Relaxed structures from a DFT study of rutile TiO2 with 2 Al for Ti and 1 O vacancy in 8 formula units; lowest arrangement found, (110) film strained 50% of the way to the lattice of MoO2

They can include metastable forms, forms that only their symmetry keeps from distorting, and reference structures, such as a clean host or a free molecule. Many lattices were held, and may come from another functional. Learned potentials proposed many of the starting structures, and made any amorphous part.

A crystal, started in the rutile structure (Al2Ti6O15), relaxed in PBEsol while clamped as a (110) film:
{"group": "Cm", "cell": {"a": 13.139, "b": 6.532, "c": 6.587, "beta": 119.43}, "sites": [["Al", "2a", 0.3759, 0.5, 0.3635], ["Al", "2a", 0.4028, 0, 0.9145], ["O", "2a", 0.0034, 0, 0.3035], ["O", "2a", 0.0046, 0.5, 0.8044], ["O", "2a", 0.015, 0.5, 0.2105], ["O", "2a", 0.2594, 0.5, 0.0521], ["O", "2a", 0.2604, 0.5, 0.4468], ["O", "2a", 0.2629, 0, 0.903], ["O", "2a", 0.4977, 0.5, 0.6853], ["O", "4b", 0.1333, 0.2992, 0.6246], ["O", "4b", 0.1384, 0.1903, 0.1266], ["O", "4b", 0.3775, 0.194, 0.3665], ["O", "4b", 0.3857, 0.2989, 0.8759], ["Ti", "2a", 0.0035, 0.5, 0.5205], ["Ti", "2a", 0.0063, 0, 0.0156], ["Ti", "2a", 0.1109, 0, 0.6211], ["Ti", "2a", 0.1392, 0.5, 0.1505], ["Ti", "2a", 0.2588, 0.5, 0.7626], ["Ti", "2a", 0.2601, 0, 0.1809]]}

A crystal, started in the rutile structure (Al2Ti6O15), relaxed in r2SCAN+rVV10 while clamped as a (110) film:
{"group": "Cm", "cell": {"a": 13.14, "b": 6.535, "c": 6.55, "beta": 119.21}, "sites": [["Al", "2a", 0.3759, 0.5, 0.3645], ["Al", "2a", 0.4026, 0, 0.9139], ["O", "2a", 0.0021, 0, 0.3026], ["O", "2a", 0.005, 0.5, 0.8054], ["O", "2a", 0.0139, 0.5, 0.2094], ["O", "2a", 0.2598, 0.5, 0.0535], ["O", "2a", 0.2606, 0.5, 0.4471], ["O", "2a", 0.2634, 0, 0.9039], ["O", "2a", 0.498, 0.5, 0.685], ["O", "4b", 0.1334, 0.2988, 0.6241], ["O", "4b", 0.1382, 0.1901, 0.1277], ["O", "4b", 0.3774, 0.1943, 0.3681], ["O", "4b", 0.3855, 0.2982, 0.875], ["Ti", "2a", 0.0038, 0.5, 0.5189], ["Ti", "2a", 0.0062, 0, 0.0149], ["Ti", "2a", 0.1115, 0, 0.6204], ["Ti", "2a", 0.1391, 0.5, 0.1486], ["Ti", "2a", 0.2594, 0.5, 0.7606], ["Ti", "2a", 0.2605, 0, 0.1832]]}

A crystal, started in the rutile structure (Al2Ti6O15), relaxed in LDA while clamped as a (110) film:
{"group": "Cm", "cell": {"a": 13.042, "b": 6.492, "c": 6.504, "beta": 119.32}, "sites": [["Al", "2a", 0.3757, 0.5, 0.3647], ["Al", "2a", 0.4027, 0, 0.9143], ["O", "2a", 0.0027, 0, 0.3032], ["O", "2a", 0.006, 0.5, 0.8063], ["O", "2a", 0.015, 0.5, 0.2124], ["O", "2a", 0.2592, 0.5, 0.0523], ["O", "2a", 0.2599, 0.5, 0.448], ["O", "2a", 0.263, 0, 0.904], ["O", "2a", 0.4973, 0.5, 0.6868], ["O", "4b", 0.1333, 0.2984, 0.6248], ["O", "4b", 0.1382, 0.1906, 0.1274], ["O", "4b", 0.3774, 0.1946, 0.3679], ["O", "4b", 0.3855, 0.2981, 0.8755], ["Ti", "2a", 0.0042, 0.5, 0.5165], ["Ti", "2a", 0.0066, 0, 0.015], ["Ti", "2a", 0.1111, 0, 0.6218], ["Ti", "2a", 0.1389, 0.5, 0.1446], ["Ti", "2a", 0.2593, 0.5, 0.7578], ["Ti", "2a", 0.2601, 0, 0.1832]]}
